Relaxed structures: Fdd2 Ba3P4(110) on P42/mnm TiO2(110)

1 cell of Ba3P4(110) on 4 of TiO2(110), with [001] along [1-10]; the film is strained by +4.9% and +0.7% in the plane and −1.4% along its normal. The learned potential PET-MAD placed the film on the substrate, for up to three pairs of terminations. DFT then relaxed up to 6 Å on each side of the interface, with the rest of the substrate held and the rest of the film rigid, and the same atoms of each slab alone.

The interface (24 Ba, 96 O, 32 P and 48 Ti atoms), relaxed in r2SCAN+rVV10:
200
Lattice="0 6.4877 0 -11.8296 0 0 0 0 56" pbc="T T F"
O -11.819 6.484 7.13
O -8.862 6.484 7.13
O -5.905 6.484 7.13
O -2.947 6.484 7.13
Ti -10.333 0.003 8.192
Ti -7.375 0.003 8.192
Ti -4.418 0.003 8.192
Ti -1.461 0.003 8.192
O -10.346 2.026 8.258
O -7.389 2.026 8.258
O -4.431 2.026 8.258
O -1.474 2.026 8.258
O -10.345 4.46 8.264
O -7.387 4.46 8.264
O -4.43 4.46 8.264
O -1.473 4.46 8.264
Ti -11.826 3.245 8.586
Ti -8.869 3.245 8.586
Ti -5.911 3.245 8.586
Ti -2.954 3.245 8.586
O -8.872 0.003 9.669
O -5.915 0.003 9.669
O -2.957 0.003 9.669
O 0 0.003 9.669
O -8.872 3.242 10.383
O -5.915 3.242 10.383
O -2.957 3.242 10.383
O 0 3.242 10.383
Ti -11.818 6.487 11.52
Ti -8.861 6.487 11.52
Ti -5.903 6.487 11.52
Ti -2.946 6.487 11.52
O -10.351 1.298 11.63
O -7.394 1.298 11.63
O -4.436 1.298 11.63
O -1.479 1.298 11.63
O -10.352 5.187 11.629
O -7.394 5.187 11.629
O -4.437 5.187 11.629
O -1.48 5.187 11.629
Ti -10.351 3.243 11.741
Ti -7.394 3.243 11.741
Ti -4.437 3.243 11.741
Ti -1.479 3.243 11.741
O -8.872 3.244 12.917
O -5.915 3.244 12.917
O -2.957 3.244 12.917
O 0 3.244 12.917
O -8.872 0 13.621
O -5.915 0 13.621
O -2.957 0 13.621
O 0 0 13.621
Ti -10.351 0 14.891
Ti -7.394 0 14.891
Ti -4.436 0 14.891
Ti -1.479 0 14.891
O -10.351 1.974 14.891
O -7.394 1.974 14.891
O -4.436 1.974 14.891
O -1.479 1.974 14.891
Ti -8.872 3.244 14.891
Ti -5.915 3.244 14.891
Ti -2.957 3.244 14.891
Ti 0 3.244 14.891
O -10.351 4.514 14.891
O -7.394 4.514 14.891
O -4.436 4.514 14.891
O -1.479 4.514 14.891
O -8.872 0 16.161
O -5.915 0 16.161
O -2.957 0 16.161
O 0 0 16.161
O -8.872 3.244 16.865
O -5.915 3.244 16.865
O -2.957 3.244 16.865
O 0 3.244 16.865
Ti -8.872 0 18.135
Ti -5.915 0 18.135
Ti -2.957 0 18.135
Ti 0 0 18.135
O -10.351 1.27 18.135
O -7.394 1.27 18.135
O -4.436 1.27 18.135
O -1.479 1.27 18.135
Ti -10.351 3.244 18.135
Ti -7.394 3.244 18.135
Ti -4.436 3.244 18.135
Ti -1.479 3.244 18.135
O -10.351 5.218 18.135
O -7.394 5.218 18.135
O -4.436 5.218 18.135
O -1.479 5.218 18.135
O -8.872 3.244 19.404
O -5.915 3.244 19.404
O -2.957 3.244 19.404
O 0 3.244 19.404
O -8.872 0 20.108
O -5.915 0 20.108
O -2.957 0 20.108
O 0 0 20.108
Ti -4.459 6.469 21.257
Ti -1.437 6.484 21.267
O -10.365 1.967 21.409
O -7.38 1.962 21.37
O -4.428 1.953 21.39
O -1.483 1.96 21.392
Ti -8.871 3.208 21.399
Ti -5.903 3.216 21.402
Ti -0.006 3.25 21.439
O -10.346 4.527 21.392
O -7.376 4.524 21.377
O -4.439 4.528 21.391
O -1.499 4.525 21.352
Ti -7.447 6.449 21.372
Ti -10.306 6.463 21.392
Ti -2.948 3.242 21.456
O -0.053 6.444 22.639
O -2.954 6.469 22.64
O -8.846 0.017 22.673
O -5.905 0.01 22.693
O -8.806 3.255 23.319
O -5.895 3.22 23.356
O -2.941 3.26 23.389
O -0.084 3.323 23.352
O -10.381 1.332 24.375
Ti -2.96 6.458 24.405
Ti -11.753 0.045 24.474
Ti -5.898 6.457 24.494
Ti -7.388 3.336 24.585
O -10.355 5.241 24.605
Ti -8.874 0.08 24.703
Ti -1.461 3.326 24.729
O -7.4 5.259 24.734
O -4.412 1.206 24.78
O -1.497 1.22 24.824
Ti -4.428 3.199 24.812
Ti -10.353 3.266 24.769
O -4.419 5.243 24.791
O -7.351 1.228 24.925
O -1.493 5.285 24.908
O -8.857 3.243 25.838
O -11.828 3.158 25.892
O -5.889 3.246 25.9
O -2.955 3.189 25.999
P -10.197 0.104 26.976
Ba -1.44 1.075 27.491
Ba -7.403 2.065 27.694
P -6.356 5.654 28.224
P -4.559 0.405 28.434
P -10.4 1.646 28.544
Ba -3.947 3.771 28.47
Ba -10.201 4.816 29.38
P -1.475 5.163 29.918
P -3.16 0.123 30.209
P -9.155 1.518 30.381
Ba -0.491 1.651 31.215
Ba -6.257 0.095 31.286
P -9.508 0.077 32.011
P -5.455 3.398 32.337
Ba -8.673 3.31 32.954
Ba -2.653 4.899 33.107
P -5.805 4.827 34.023
P -1.725 1.801 34.094
P -11.802 3.201 34.105
Ba -11.005 0.054 34.945
Ba -5.073 1.67 34.952
P -8.5 1.81 35.812
P -10.258 3.219 35.8
P -4.446 4.84 35.872
Ba -7.588 4.922 36.796
Ba -1.563 3.297 36.947
P -4.768 3.438 37.57
P -0.743 0.154 38.003
Ba -3.961 0.066 38.62
Ba -9.77 1.655 38.773
P -1.093 1.583 39.69
P -8.842 5.045 39.76
P -7.089 6.445 39.771
Ba -6.292 3.297 40.611
Ba -0.36 4.914 40.618
P -11.563 1.596 41.538
P -3.787 5.053 41.478
P -5.545 6.462 41.466
Ba -2.875 1.678 42.462
Ba -8.68 0.053 42.613
P -0.055 0.194 43.236
P -7.86 3.398 43.669
Ba -11.047 3.288 44.299
Ba -5.096 4.914 44.419
P -8.203 4.838 45.351
P -2.379 3.235 45.462
P -4.091 1.745 45.555
Ba -1.419 0.094 46.056
Ba -7.551 1.691 46.38
P -10.96 1.871 47.196
P -0.908 3.244 47.218
P -6.822 4.981 47.198
Ba -9.899 4.795 48.121
Ba -4.119 3.422 48.16
P -7.15 3.577 48.849

The strained slab of Fdd2 Ba3P4(110) alone (24 Ba and 32 P atoms), relaxed in r2SCAN+rVV10:
56
Lattice="0 6.4877 0 -11.8296 0 0 0 0 35.84" pbc="T T F"
P -10.282 0.333 6.875
Ba -1.453 0.246 7.542
Ba -7.537 1.571 7.564
P -4.69 0.028 8.487
P -10.558 1.756 8.517
P -6.485 5.165 8.506
Ba -9.875 4.97 9.34
Ba -4.186 3.372 9.602
P -1.515 5.021 10.127
P -3.224 0.018 10.244
P -9.23 1.608 10.379
Ba -0.49 1.689 11.278
Ba -6.381 0.081 11.395
P -9.541 0.168 12.098
P -5.517 3.442 12.462
Ba -8.735 3.354 13.079
Ba -2.714 4.943 13.232
P -5.867 4.871 14.149
P -1.786 1.845 14.22
P -0.034 3.245 14.231
Ba -11.066 0.098 15.071
Ba -5.134 1.714 15.077
P -8.561 1.854 15.938
P -10.319 3.263 15.926
P -4.507 4.884 15.998
Ba -7.649 4.966 16.922
Ba -1.624 3.341 17.073
P -4.829 3.482 17.695
P -0.804 0.199 18.128
Ba -4.022 0.11 18.746
Ba -9.832 1.699 18.899
P -1.154 1.627 19.815
P -7.151 0.001 19.897
P -8.903 5.089 19.886
Ba -6.353 3.342 20.737
Ba -0.422 4.958 20.743
P -5.607 0.019 21.592
P -3.849 5.098 21.604
P -11.624 1.641 21.664
Ba -2.937 1.722 22.588
Ba -8.741 0.097 22.739
P -0.116 0.238 23.361
P -7.921 3.442 23.794
Ba -11.109 3.332 24.424
Ba -5.157 4.958 24.545
P -8.264 4.882 25.477
P -2.44 3.279 25.588
P -4.152 1.789 25.68
Ba -1.48 0.138 26.182
Ba -7.612 1.736 26.505
P -11.022 1.915 27.322
P -0.969 3.288 27.343
P -6.883 5.025 27.323
Ba -9.961 4.839 28.246
Ba -4.18 3.466 28.285
P -7.212 3.621 28.974
